Relaxed point defects in MgLa4Si3O13 (P63)

Each is one defect in a periodic cell, named by the atoms that it adds and removes. Nearby atoms may have rearranged, and its site needn't be the most stable one. Unless it was free, the lattice is the bulk crystal's, which may come from another functional.

Mg in place of one O atom (La16Mg5O51Si12, charge -1, atomic moments summing to 0.4 μB), loosely relaxed in r2SCAN:
84
Lattice="9.5618 0 0 4.7809 8.2808 0 0 0 13.9768" pbc="T T T"
La 4.752 2.756 0.044
Mg 9.534 5.52 0.095
O 3.11 0.924 0.399
O 7.147 2.238 0.379
O 3.986 5.104 0.356
O 9.557 0.037 1.157
O 8.681 4.187 1.501
O 11.108 5.482 1.495
O 8.785 6.939 1.553
Si 7.456 3.149 1.709
Si 3.064 4.96 1.704
Si 3.716 0.239 1.759
La 10.557 2.02 1.804
La 6.012 6.397 1.766
La 12.099 8.161 1.761
O 3.176 3.391 2.119
O 6.026 3.832 2.052
O 5.009 1.137 2.16
O 3.79 5.999 2.738
O 2.486 0.382 2.831
O 7.977 2.013 2.764
Mg 4.665 2.811 3.527
La 9.479 5.537 3.582
O 10.264 3.186 3.935
O 7.094 5.99 3.857
O 11.342 7.462 3.904
O 9.493 0.118 4.612
O 5.102 4.368 4.758
O 5.75 1.51 5.029
O 3.123 2.586 4.985
La 8.331 2 5.134
Si 6.632 4.95 5.139
La 2.184 0.094 5.25
Si 11.266 3.34 5.236
La 3.797 6.329 5.2
Si 10.605 8.18 5.152
O 9.208 7.387 5.312
O 11.365 4.951 5.474
O 6.191 6.319 6.155
O 10.525 2.446 6.402
O 11.476 7.722 6.491
Mg 10.192 6.117 6.927
La 4.848 2.817 6.964
Mg 8.268 4.273 6.971
O 3.116 0.892 7.393
O 4.065 5.115 7.42
O 7.418 2.227 7.538
O 4.855 8.214 8.273
O 8.967 6.962 8.515
O 11.244 5.498 8.565
La 6.085 6.254 8.63
Si 3.834 0.252 8.715
La 10.661 1.953 8.753
Si 3.172 4.888 8.767
La 12.164 8.077 8.823
O 8.587 4.025 8.926
O 5.155 1.141 9.011
Si 7.374 2.952 9.025
O 3.209 3.306 9.101
O 5.961 3.692 9.239
O 2.697 0.419 9.885
O 3.921 5.829 9.876
O 7.774 1.808 10.085
La 9.582 5.508 10.545
Mg 4.731 2.696 10.595
O 10.319 3.066 10.906
O 7.128 6.042 10.878
O 11.256 7.347 10.904
O 4.84 8.258 11.778
O 5.438 1.299 12.039
O 3.182 2.79 12.02
O 5.611 4.113 12.053
La 2.313 0.088 12.243
Si 11.24 3.351 12.227
Si 6.865 5.13 12.219
La 3.799 6.252 12.239
Si 10.599 8.023 12.243
La 8.389 1.842 12.368
O 11.145 4.945 12.516
O 8.291 4.424 12.554
O 9.308 7.101 12.611
O 11.806 7.895 13.34
O 10.523 2.475 13.409
O 6.446 6.238 13.357

Mg in place of one O atom (La16Mg5O51Si12, charge -3, atomic moments summing to 0.5 μB), loosely relaxed in r2SCAN:
84
Lattice="9.5618 0 0 4.7809 8.2808 0 0 0 13.9768" pbc="T T T"
La 4.748 2.754 0.096
Mg 9.51 5.509 0.124
O 3.091 0.913 0.434
O 7.153 2.245 0.378
O 3.967 5.106 0.392
O 14.334 8.273 1.212
O 8.65 4.197 1.515
O 11.076 5.448 1.521
O 8.766 6.936 1.576
Si 7.45 3.135 1.728
Si 3.035 4.945 1.73
Si 3.694 0.232 1.796
La 10.517 1.993 1.83
La 5.984 6.378 1.79
La 12.105 8.151 1.813
O 3.165 3.372 2.124
O 6.006 3.802 2.065
O 4.996 1.127 2.185
O 7.983 1.986 2.763
O 3.752 5.984 2.766
O 2.47 0.385 2.866
Mg 4.652 2.795 3.559
La 9.425 5.511 3.603
O 10.272 3.189 3.917
O 7.03 6.032 3.859
O 11.312 7.428 3.926
O 9.458 0.112 4.615
O 5.09 4.377 4.753
O 3.129 2.581 4.952
O 5.747 1.479 5.056
Si 6.678 4.867 5.061
La 8.292 2.158 5.23
Si 11.277 3.328 5.214
La 3.796 6.347 5.246
O 9.129 7.391 5.248
Si 10.551 8.145 5.166
La 2.112 0.082 5.325
O 11.329 4.935 5.478
O 6.333 6.152 6.248
O 10.555 2.42 6.365
O 11.356 7.622 6.513
La 4.909 2.866 6.994
Mg 10.154 5.951 6.974
Mg 7.902 4.339 7.243
O 3.182 0.918 7.393
O 3.942 5.16 7.394
O 7.298 2.144 7.721
O 4.815 8.253 7.904
O 6.3 4.22 8.488
O 8.934 6.965 8.562
La 10.477 2.029 8.737
O 11.205 5.359 8.652
La 6.04 6.498 8.681
Si 3.788 0.269 8.754
Si 3.199 4.907 8.814
La 12.14 8.134 8.756
O 8.725 3.897 9.013
O 5.087 1.134 9.181
O 3.416 3.365 9.24
Si 7.325 2.955 9.323
O 2.547 0.385 9.837
O 8.399 1.521 9.894
O 3.914 5.964 9.852
La 9.568 5.465 10.561
Mg 4.866 2.658 10.686
O 7.107 6.063 10.916
O 11.27 7.357 10.949
O 10.366 3.071 10.975
O 4.851 8.24 11.913
O 5.473 1.281 12.141
O 3.18 2.743 12.124
O 5.525 4.188 12.104
La 8.322 1.908 12.204
Si 6.841 5.139 12.24
La 2.294 0.105 12.264
Si 11.247 3.342 12.308
La 3.785 6.257 12.269
Si 10.601 7.99 12.298
O 8.264 4.434 12.596
O 11.152 4.939 12.581
O 9.287 7.092 12.636
O 6.463 6.244 13.398
O 11.774 7.827 13.419
O 10.473 2.48 13.461

Mg in place of one La atom (La15Mg5O52Si12, charge -1), loosely relaxed in r2SCAN:
84
Lattice="9.5618 0 0 4.7809 8.2808 0 0 0 13.9768" pbc="T T T"
La 4.841 2.799 0.082
Mg 9.646 5.566 0.148
O 7.313 2.205 0.379
O 4.006 5.127 0.4
O 3.147 0.94 0.486
O 4.918 8.146 1.342
O 8.935 4.099 1.471
Mg 5.651 6.14 1.525
Si 7.575 3.226 1.644
O 11.219 5.503 1.6
O 9.028 7.017 1.594
Si 3.866 0.285 1.811
La 10.643 1.907 1.806
O 6.231 4.117 1.755
Si 3.155 4.935 1.788
La 12.18 8.167 1.794
O 5.186 1.228 2.072
O 3.281 3.36 2.17
O 3.943 5.905 2.838
O 7.879 2.141 2.854
O 2.845 0.601 3.048
La 9.505 5.519 3.491
Mg 4.593 2.595 3.661
O 7.059 6.101 3.812
O 10.305 3.091 3.932
O 11.245 7.365 3.93
O 9.498 0.033 4.802
O 5.573 4.073 4.927
O 5.474 1.303 5.089
O 3.128 2.799 5.138
Si 6.789 5.145 5.11
La 8.27 1.939 5.221
La 3.754 6.248 5.209
La 2.218 0.064 5.253
Si 11.174 3.356 5.292
Si 10.573 8.002 5.282
O 8.215 4.444 5.493
O 11.076 4.95 5.588
O 9.254 7.111 5.617
O 6.341 6.197 6.307
O 10.407 2.473 6.439
O 11.742 7.832 6.414
La 4.741 2.742 7.046
Mg 9.543 5.521 7.071
O 3.045 0.896 7.433
O 7.177 2.235 7.388
O 4.005 5.124 7.395
O 4.791 8.238 8.302
O 8.66 4.195 8.523
O 11.137 5.47 8.545
O 8.748 6.921 8.571
Si 7.465 3.119 8.734
Si 3.088 4.913 8.738
Si 3.712 0.234 8.779
La 10.576 2.001 8.797
La 6.023 6.346 8.76
La 12.08 8.136 8.77
O 5.054 1.104 9.081
O 3.2 3.327 9.083
O 6.038 3.799 9.124
O 7.955 2.005 9.833
O 2.57 0.429 9.936
O 3.836 5.844 9.863
Mg 4.767 2.762 10.603
La 9.529 5.516 10.567
O 10.307 3.159 10.911
O 11.236 7.344 10.909
O 7.077 6.097 10.972
O 14.313 8.265 11.786
O 5.583 1.361 12.027
O 3.197 2.839 12.029
O 5.608 4.147 12.058
La 8.333 1.917 12.244
Si 11.237 3.349 12.253
Si 6.837 5.179 12.319
La 3.744 6.23 12.273
Si 10.606 8.051 12.251
La 2.228 0.094 12.382
O 8.274 4.463 12.578
O 11.1 4.929 12.625
O 9.276 7.176 12.587
O 10.534 2.351 13.348
O 11.778 7.855 13.379
O 6.399 6.249 13.481

Mg in place of one Si atom (La16Mg5O52Si11, charge -2), relaxed in r2SCAN:
84
Lattice="9.5618 0 0 4.7809 8.2808 0 0 0 13.9768" pbc="T T T"
La 4.796 2.784 0.06
Mg 9.578 5.535 0.122
O 3.167 0.957 0.357
O 7.208 2.248 0.401
O 4.011 5.098 0.379
O 9.562 0.027 1.214
O 8.728 4.167 1.531
O 11.165 5.461 1.527
O 8.864 6.96 1.483
Si 3.778 0.25 1.709
Si 7.489 3.143 1.747
Si 3.117 4.931 1.743
La 10.584 2.015 1.792
La 12.114 8.148 1.828
La 6.076 6.413 1.853
O 5.077 1.142 2.108
O 3.236 3.356 2.131
O 6.071 3.851 2.093
O 2.558 0.426 2.778
O 3.848 5.926 2.814
O 7.936 2.031 2.859
Mg 4.712 2.739 3.624
La 9.534 5.492 3.622
O 7.267 6.194 3.794
O 10.326 3.1 3.889
O 11.249 7.334 3.919
O 9.58 0.043 4.629
O 3.107 2.511 4.989
O 5.599 1.31 5.071
O 5.238 4.09 5.053
La 2.293 0.023 5.236
Si 11.256 3.267 5.225
La 8.357 1.942 5.277
Mg 6.838 5.082 5.296
La 3.89 6.237 5.275
Si 10.664 8.007 5.29
O 8.539 4.327 5.601
O 11.319 4.852 5.555
O 9.368 7.111 5.689
O 10.502 2.408 6.405
O 11.859 7.849 6.396
O 6.258 6.493 6.473
La 4.736 2.783 6.961
Mg 9.574 5.421 7.042
O 3.09 0.914 7.429
O 7.179 2.224 7.429
O 4.014 5.169 7.465
O 9.494 0.07 8.384
O 11.13 5.424 8.547
O 8.692 4.148 8.575
O 8.817 6.943 8.59
La 5.979 6.415 8.727
Si 3.738 0.248 8.769
La 10.586 2.04 8.761
Si 7.439 3.132 8.765
Si 3.093 4.912 8.779
La 12.037 8.177 8.768
O 5.053 1.131 9.135
O 3.207 3.327 9.112
O 6.023 3.853 9.092
O 2.555 0.427 9.896
O 7.85 2.042 9.918
O 3.797 5.845 9.923
La 9.543 5.534 10.532
Mg 4.78 2.77 10.555
O 10.299 3.151 10.905
O 7.13 6.072 10.906
O 11.246 7.371 10.916
O 9.547 0.012 11.786
O 5.544 1.361 12.045
O 3.183 2.838 12.016
O 5.631 4.13 12.029
Si 11.232 3.375 12.234
Si 6.861 5.168 12.243
La 2.247 0.123 12.265
La 8.323 1.905 12.273
La 3.75 6.276 12.28
Si 10.589 8.054 12.251
O 8.286 4.46 12.584
O 11.113 4.96 12.577
O 9.264 7.168 12.562
O 10.508 2.436 13.362
O 6.421 6.267 13.372
O 11.752 7.873 13.39

Mg in place of one Si atom (La16Mg5O52Si11, charge -1, atomic moments summing to 0.9 μB), loosely relaxed in r2SCAN:
84
Lattice="9.5618 0 0 4.7809 8.2808 0 0 0 13.9768" pbc="T T T"
La 4.793 2.78 0.055
Mg 9.582 5.524 0.109
O 3.145 0.947 0.386
O 7.212 2.236 0.412
O 4.025 5.1 0.392
O 0.012 0.016 1.227
O 8.74 4.152 1.537
O 11.174 5.456 1.533
O 8.864 6.945 1.495
Si 3.775 0.235 1.724
La 10.597 2.01 1.784
Si 7.497 3.134 1.755
Si 3.128 4.927 1.752
La 6.059 6.395 1.821
La 12.11 8.146 1.811
O 5.073 1.132 2.113
O 3.241 3.352 2.143
O 6.081 3.846 2.107
O 2.565 0.386 2.817
O 3.853 5.927 2.826
O 7.935 2.021 2.874
Mg 4.726 2.715 3.593
La 9.584 5.501 3.566
O 7.29 6.172 3.819
O 10.325 3.102 3.888
O 11.253 7.346 3.916
O 9.587 0.046 4.656
O 3.113 2.542 5.015
O 5.201 4.097 5.025
O 5.577 1.318 5.067
Si 11.244 3.291 5.222
La 2.294 0.012 5.266
La 8.362 1.882 5.268
Mg 6.811 5.063 5.313
La 3.862 6.233 5.276
Si 10.653 8.016 5.282
O 11.302 4.876 5.533
O 8.534 4.34 5.601
O 9.362 7.108 5.675
O 10.483 2.445 6.403
O 11.855 7.867 6.383
O 6.266 6.485 6.468
La 4.73 2.768 7.003
Mg 9.577 5.473 7.077
O 3.086 0.922 7.425
O 7.175 2.252 7.399
O 4.021 5.158 7.451
O 9.501 0.077 8.354
O 11.137 5.443 8.535
O 8.693 4.162 8.553
O 8.805 6.943 8.582
Si 7.445 3.142 8.749
La 5.979 6.428 8.749
Si 3.729 0.247 8.768
La 10.581 2.049 8.778
Si 3.095 4.921 8.77
La 12.041 8.172 8.766
O 5.045 1.136 9.122
O 3.208 3.336 9.11
O 6.026 3.853 9.09
O 2.549 0.428 9.894
O 7.869 2.042 9.887
O 3.807 5.858 9.907
La 9.55 5.535 10.535
Mg 4.78 2.774 10.57
O 10.297 3.153 10.907
O 7.129 6.074 10.909
O 11.246 7.369 10.91
O 9.544 0.009 11.775
O 5.551 1.363 12.042
O 3.18 2.83 12.021
O 5.629 4.132 12.031
Si 11.229 3.371 12.239
Si 6.858 5.169 12.246
Si 10.593 8.054 12.247
La 2.249 0.125 12.274
La 8.32 1.914 12.267
La 3.746 6.261 12.277
O 8.284 4.464 12.586
O 11.111 4.955 12.587
O 9.266 7.173 12.564
O 10.503 2.427 13.365
O 6.417 6.27 13.376
O 11.759 7.871 13.385

Si in place of one O atom (La16Mg4O51Si13, charge +2), loosely relaxed in r2SCAN:
84
Lattice="9.5618 0 0 4.7809 8.2808 0 0 0 13.9768" pbc="T T T"
La 4.768 2.837 0.082
Mg 9.591 5.513 0.12
O 3.304 1.023 0.392
O 7.058 2.306 0.403
O 4.046 5.205 0.405
O 8.755 4.167 1.49
O 11.167 5.423 1.609
O 8.852 7.002 1.591
Si 7.507 3.154 1.736
Si 3.759 0.306 1.784
Si 3.173 5.058 1.783
La 6.18 6.333 1.778
La 11.911 8.258 1.798
La 10.763 2.342 1.92
O 3.322 3.489 2.223
O 6.129 3.905 2.172
O 5.049 1.184 2.253
O 2.476 0.462 2.8
O 7.999 2.016 2.809
O 3.909 6.131 2.773
La 9.566 5.586 3.62
Mg 4.826 2.808 3.654
O 7.161 6.102 3.924
O 11.24 7.386 3.916
O 10.294 3.218 3.97
O 9.563 0.056 4.768
O 5.607 4.174 5.036
O 5.582 1.39 5.068
O 3.162 2.806 5.054
La 2.255 0.161 5.277
La 8.31 1.929 5.278
Si 11.237 3.401 5.314
Si 6.851 5.191 5.262
La 3.786 6.306 5.275
Si 10.606 8.078 5.266
O 8.271 4.492 5.629
O 11.136 4.988 5.633
O 9.28 7.203 5.604
O 10.482 2.449 6.402
O 6.38 6.312 6.357
O 11.8 7.879 6.366
La 4.766 2.753 7.052
Mg 9.555 5.515 7.1
O 3.076 0.902 7.419
O 7.183 2.207 7.384
O 4.019 5.124 7.402
O 14.308 8.247 8.321
O 8.707 4.111 8.561
O 11.147 5.447 8.551
O 8.791 6.897 8.551
Si 7.457 3.087 8.733
Si 3.102 4.899 8.738
La 6.012 6.353 8.738
La 12.034 8.111 8.734
Si 3.72 0.203 8.754
La 10.575 1.98 8.758
O 5.037 1.088 9.116
O 3.201 3.319 9.11
O 6.04 3.8 9.092
O 7.871 1.948 9.84
O 2.534 0.366 9.879
O 3.842 5.835 9.87
Mg 4.718 2.703 10.529
La 9.54 5.422 10.5
O 10.231 3.002 10.939
O 7.099 6.052 10.913
O 11.277 7.26 10.95
O 3.133 2.73 12.04
O 5.601 4.062 11.999
O 5.484 1.231 12.058
La 8.041 1.988 12.2
Si 6.849 5.091 12.211
La 3.606 6.053 12.208
La 2.53 0.007 12.282
Si 11.158 3.188 12.256
Si 10.597 7.937 12.278
O 4.765 8.226 12.281
O 8.268 4.334 12.452
O 9.3 7.002 12.597
O 11.056 4.747 12.708
O 10.424 2.187 13.399
O 6.569 6.099 13.447
O 11.698 7.729 13.455
Si 9.773 0.45 13.902

Si in place of one O atom (La16Mg4O51Si13, charge +4), loosely relaxed in r2SCAN:
84
Lattice="9.5618 0 0 4.7809 8.2808 0 0 0 13.9768" pbc="T T T"
La 4.798 2.724 0.001
Mg 9.523 5.389 0.147
O 2.556 0.579 0.269
O 7.176 2.224 0.392
O 4.053 5.09 0.395
O 4.935 0.863 1.507
O 8.517 6.783 1.531
Si 3.522 0.099 1.602
O 8.675 4.141 1.6
O 11.099 5.299 1.553
Si 3.113 4.964 1.733
Si 7.491 3.059 1.765
La 6.096 6.097 1.768
La 11.989 8.199 1.801
La 10.654 2.456 2.177
O 3.299 3.393 2.181
O 6.052 3.709 2.184
O 2.549 0.55 2.817
O 8.027 1.922 2.809
O 3.812 6.04 2.753
Mg 4.69 2.982 3.723
La 9.452 5.659 3.652
O 11.136 7.44 3.82
O 7.054 6.114 3.913
O 10.151 3.357 4.114
O 9.492 0.116 4.702
O 5.502 1.49 4.886
O 3.072 2.961 5.058
O 5.513 4.268 5.071
La 2.201 0.228 5.236
Si 10.515 8.183 5.157
La 8.248 1.967 5.312
Si 6.77 5.266 5.296
La 3.717 6.378 5.296
Si 11.157 3.518 5.42
O 9.184 7.319 5.489
O 8.179 4.576 5.696
O 11.052 5.096 5.753
O 6.297 6.426 6.345
O 11.705 8.016 6.27
O 10.437 2.495 6.458
La 4.743 2.83 7.034
Mg 9.528 5.522 7.129
O 3.151 0.967 7.312
O 7.16 2.223 7.419
O 4.015 5.183 7.436
O 14.226 8.267 8.328
O 8.902 6.931 8.478
Si 3.745 0.215 8.624
O 8.748 4.105 8.598
O 11.206 5.511 8.633
Si 7.455 3.13 8.745
La 6.005 6.374 8.712
La 11.955 8.146 8.693
La 10.526 1.988 8.755
Si 3.145 4.919 8.796
O 3.195 3.325 9.12
O 6.037 3.858 9.055
O 4.981 1.118 9.18
O 2.453 0.26 9.656
O 7.815 2 9.888
O 3.954 5.755 9.96
Mg 4.786 2.797 10.439
La 9.718 5.373 10.522
O 7.259 5.982 10.887
O 10.245 2.933 11.02
O 11.432 7.302 10.972
La 7.702 8.214 11.872
O 3.162 2.51 12.049
O 5.779 3.927 11.974
O 5.481 1.131 12.163
La 8.134 2.022 12.167
Si 6.934 5.063 12.213
Si 11.264 3.188 12.264
La 3.865 6.169 12.253
Si 10.788 7.888 12.348
O 0.48 0.161 12.402
O 11.309 4.775 12.533
O 8.361 4.368 12.603
O 9.52 6.927 12.718
O 6.434 6.117 13.339
O 12.024 7.811 13.409
O 10.485 2.404 13.573
Si 0.82 0.671 13.925

Si in place of one O atom (La16Mg4O51Si13, charge +6), loosely relaxed in r2SCAN:
84
Lattice="9.5618 0 0 4.7809 8.2808 0 0 0 13.9768" pbc="T T T"
O 7.099 2.329 0.408
O 2.869 0.717 0.545
O 4.177 5.145 0.461
O 9.386 0.331 1.516
Si 7.65 3.27 1.535
O 9.057 3.98 1.47
O 11.327 5.5 1.602
La 5.875 6.753 1.59
La 10.761 2.164 1.689
O 8.739 6.789 1.667
La 11.947 8.153 1.714
Si 3.745 0.112 1.777
Si 3.285 4.933 1.807
O 5.055 1.06 1.948
O 3.371 3.334 2.16
O 6.541 4.402 2.208
O 4.011 5.863 2.933
O 2.814 0.446 3.117
O 7.429 2.402 3.074
La 9.824 5.501 3.466
Mg 4.077 2.068 3.607
Si 6.732 3.761 3.692
O 10.246 3.028 3.939
O 11.32 7.398 3.975
O 7.912 4.434 4.66
O 4.918 7.978 4.835
O 5.621 4.049 4.865
O 5.294 1.28 5.034
O 3.052 2.756 5.175
La 8.507 1.441 5.35
Si 11.09 3.28 5.319
La 3.65 6.102 5.294
Si 10.535 8.03 5.28
La 2.325 0 5.512
O 10.986 4.873 5.644
O 9.285 7.021 5.587
Si 6.881 4.566 5.961
O 10.351 2.332 6.425
O 11.726 8.014 6.42
O 6.692 6.009 6.513
O 7.125 3.237 6.891
La 4.593 2.665 7.142
Mg 9.795 5.762 7.261
O 4.098 5.044 7.367
O 3.087 0.881 7.494
O 4.805 8.241 8.061
O 8.764 4.413 8.442
O 11.29 5.581 8.54
Si 7.525 3.411 8.617
O 8.986 7.019 8.633
Si 3.184 4.918 8.745
Si 3.82 0.275 8.85
La 10.561 1.98 8.838
La 6.055 6.471 8.906
La 12.149 8.042 8.885
O 5.116 1.227 9.088
O 3.211 3.34 9.109
O 6.093 3.892 9.151
O 8.024 2.047 9.315
O 3.921 5.878 9.847
O 2.592 0.407 9.908
Mg 4.828 2.816 10.55
La 9.576 5.57 10.592
O 10.224 3.189 10.894
O 7.178 6.087 10.958
O 11.253 7.337 10.957
O 9.484 0.055 11.535
O 5.612 1.388 12.01
O 3.149 2.771 12.001
La 8.308 1.926 12.141
O 5.599 4.158 12.052
La 2.218 0.147 12.22
Si 11.196 3.345 12.212
La 3.742 6.254 12.227
Si 6.833 5.192 12.286
Si 10.627 8.077 12.278
O 11.138 4.914 12.634
O 8.234 4.495 12.726
O 9.313 7.225 12.7
O 10.474 2.334 13.287
O 6.306 6.36 13.333
O 11.854 7.939 13.367
La 4.693 2.733 13.868
Mg 9.611 5.526 13.972

Si in place of one O atom (La16Mg4O51Si13, charge -2), loosely relaxed in r2SCAN:
84
Lattice="9.5618 0 0 4.7809 8.2808 0 0 0 13.9768" pbc="T T T"
Mg 9.578 5.475 0.038
O 7.267 2.065 0.29
O 3.929 5.107 0.335
O 3.083 0.873 0.391
O 9.524 0.031 1.141
O 6.211 4.018 1.364
O 8.9 4.036 1.361
Si 7.558 3.139 1.509
O 11.091 5.48 1.508
O 8.69 6.876 1.569
La 10.522 2.029 1.71
Si 3.047 4.948 1.699
La 5.935 6.413 1.668
Si 3.652 0.191 1.764
La 12.088 8.173 1.762
O 3.2 3.374 2.106
O 4.959 1.085 2.165
O 7.927 2.048 2.694
O 3.733 6.027 2.716
O 2.398 0.351 2.812
La 9.487 5.52 3.516
Mg 4.606 2.578 3.584
O 10.306 3.18 3.902
O 11.376 7.443 3.97
Si 6.275 4.58 4.097
O 9.33 0.189 4.75
O 8.965 7.552 4.804
O 3.18 2.719 5.02
O 5.702 1.461 5.074
La 8.217 2.199 5.131
Si 10.444 8.118 5.126
Si 11.275 3.409 5.215
La 3.823 6.332 5.171
La 2.077 0.327 5.277
O 11.35 4.996 5.455
O 8.757 5.016 5.864
Si 7.136 5.198 6.003
O 10.506 2.523 6.354
O 6.563 6.679 6.469
O 11.017 7.562 6.56
La 4.868 2.746 7.114
Mg 9.998 5.822 7.121
O 3.167 0.905 7.352
O 7.29 2.012 7.425
O 6.791 4.395 7.397
O 4.04 5.111 7.384
O 4.743 8.193 8.194
O 8.843 6.888 8.533
O 11.234 5.449 8.599
Si 3.734 0.192 8.706
La 10.466 1.969 8.727
Si 7.465 3.148 8.668
O 8.882 3.978 8.723
Si 3.161 4.851 8.746
La 12.06 8.146 8.74
La 6.02 6.297 8.785
O 3.214 3.262 9.04
O 5.035 1.066 9.119
O 6.069 3.565 9.428
O 2.528 0.337 9.808
O 7.985 1.899 9.796
O 3.898 5.736 9.901
La 9.552 5.432 10.502
Mg 4.781 2.648 10.59
O 10.328 3.064 10.885
O 7.144 6.01 10.894
O 11.249 7.302 10.89
O 4.789 8.229 11.683
O 5.517 1.273 12.022
O 3.192 2.76 11.986
La 8.327 1.846 12.136
O 5.587 4.112 12.096
La 2.253 0.092 12.206
Si 11.242 3.3 12.208
Si 6.844 5.12 12.239
La 3.754 6.223 12.229
Si 10.587 7.971 12.229
O 8.265 4.405 12.57
O 11.112 4.879 12.557
O 9.264 7.095 12.582
O 10.522 2.335 13.308
O 6.399 6.292 13.298
O 11.748 7.77 13.356
La 4.774 2.73 13.972

Si in place of one O atom (La16Mg4O51Si13, charge -4), loosely relaxed in r2SCAN:
84
Lattice="9.5618 0 0 4.7809 8.2808 0 0 0 13.9768" pbc="T T T"
La 4.916 2.793 0.137
Mg 9.74 5.458 0.092
O 6.815 4.436 0.291
O 3.11 0.85 0.437
O 7.305 2.025 0.375
O 4.031 5.087 0.482
O 4.841 8.181 1.01
O 9.191 3.902 1.244
Si 7.668 3.28 1.447
O 11.193 5.578 1.586
O 8.661 6.798 1.589
La 10.561 1.94 1.743
La 6.059 6.324 1.709
Si 3.733 0.134 1.755
Si 3.105 4.94 1.829
La 12.205 8.175 1.809
O 5.082 0.963 2.073
O 3.139 3.341 2.157
O 8.409 1.778 2.632
O 3.808 5.957 2.9
O 2.671 0.411 2.982
Si 6.465 3.866 3.197
Mg 4.458 2.361 3.598
La 9.404 5.456 3.579
O 10.271 3.191 3.963
O 11.25 7.422 3.987
O 9.47 0.066 4.905
La 8.166 2.111 5.042
O 3.111 2.817 5.094
O 5.382 1.306 5.173
Si 11.173 3.404 5.306
Si 6.842 5.381 5.299
La 3.751 6.296 5.302
Si 10.529 8.012 5.319
La 2.164 0.154 5.393
O 11.103 4.986 5.636
O 9.2 7.128 5.578
O 5.506 4.459 5.651
O 8.268 4.593 5.731
O 10.433 2.493 6.437
O 11.619 7.797 6.516
O 6.625 6.462 6.655
La 4.755 2.855 7.087
Mg 9.472 5.574 7.117
O 7.189 2.233 7.404
O 3.083 0.976 7.478
O 3.947 5.305 7.544
O 9.539 0.009 8.38
O 8.671 4.192 8.573
O 11.088 5.438 8.62
O 8.853 6.989 8.598
Si 7.455 3.139 8.735
Si 3.746 0.279 8.797
La 10.547 2.03 8.764
Si 3.047 4.943 8.84
La 12.062 8.156 8.795
La 6.01 6.386 8.922
O 3.202 3.346 9.102
O 6.032 3.829 9.114
O 5.047 1.172 9.182
O 2.548 0.403 9.903
O 7.906 2.038 9.863
O 3.778 5.815 10.012
Mg 4.811 2.786 10.639
La 9.497 5.514 10.588
O 10.392 3.166 10.854
O 11.176 7.365 10.9
O 7.145 5.991 11.033
O 9.537 0.023 11.583
O 3.254 2.806 12.012
O 5.616 4.096 12.035
O 5.555 1.321 12.099
La 8.367 1.879 12.246
Si 11.3 3.329 12.207
La 2.234 0.116 12.285
La 3.859 6.281 12.348
Si 10.612 8.015 12.286
O 8.408 4.392 12.431
Si 6.873 5.047 12.541
O 11.189 4.891 12.634
O 9.317 7.121 12.697
O 10.584 2.282 13.239
O 6.229 6.456 13.223
O 11.822 7.802 13.356

Si in place of one O atom (La16Mg4O51Si13, charge +3, atomic moments summing to 0.5 μB), loosely relaxed in r2SCAN:
84
Lattice="9.5618 0 0 4.7809 8.2808 0 0 0 13.9768" pbc="T T T"
La 4.78 2.791 0.087
Mg 9.609 5.509 0.138
O 3.221 0.993 0.386
O 7.118 2.261 0.382
O 4.065 5.157 0.404
O 8.776 4.154 1.497
O 11.176 5.395 1.618
O 8.828 6.977 1.584
Si 7.541 3.122 1.716
Si 3.726 0.28 1.768
Si 3.187 5.045 1.781
La 6.182 6.278 1.789
La 11.906 8.224 1.841
La 10.784 2.393 1.983
O 6.154 3.864 2.144
O 5.034 1.158 2.202
O 3.345 3.48 2.24
O 2.453 0.449 2.793
O 8.047 1.979 2.779
O 3.916 6.137 2.757
La 9.551 5.589 3.646
Mg 4.817 2.793 3.661
O 7.149 6.087 3.919
O 11.224 7.375 3.918
O 10.275 3.234 4.002
O 9.554 0.052 4.769
O 5.576 1.389 5.042
O 5.593 4.17 5.025
O 3.145 2.805 5.056
La 2.243 0.156 5.281
La 8.304 1.923 5.281
Si 11.229 3.408 5.344
Si 6.839 5.182 5.263
La 3.78 6.307 5.286
Si 10.593 8.08 5.267
O 8.261 4.492 5.633
O 9.266 7.207 5.603
O 11.13 4.993 5.661
O 6.361 6.309 6.348
O 10.471 2.446 6.418
O 11.79 7.888 6.363
La 4.758 2.756 7.043
Mg 9.553 5.517 7.102
O 3.078 0.907 7.41
O 7.171 2.225 7.364
O 4.017 5.13 7.415
O 14.306 8.245 8.331
O 8.805 6.902 8.55
O 8.708 4.124 8.559
O 11.154 5.457 8.574
Si 3.734 0.209 8.735
Si 7.451 3.106 8.706
La 6.012 6.349 8.73
La 12.029 8.106 8.722
La 10.566 1.981 8.759
Si 3.106 4.898 8.754
O 5.046 1.095 9.114
O 3.193 3.316 9.122
O 6.038 3.808 9.092
O 7.868 1.96 9.809
O 2.551 0.374 9.866
O 3.858 5.814 9.895
Mg 4.711 2.724 10.497
La 9.553 5.438 10.492
O 7.109 6.073 10.912
O 10.199 2.997 10.968
O 11.319 7.27 10.973
O 5.632 4.051 12.014
O 5.482 1.223 12.072
La 7.983 2.076 12.109
O 3.107 2.688 12.06
La 2.608 0.019 12.194
Si 6.843 5.131 12.222
La 3.631 6.057 12.223
O 9.549 0.011 12.271
Si 11.144 3.186 12.271
Si 10.634 7.934 12.3
O 8.262 4.378 12.491
O 9.327 7.007 12.608
O 11.071 4.743 12.719
O 10.383 2.191 13.435
O 6.517 6.181 13.418
O 11.733 7.731 13.483
Si 9.788 0.522 13.836
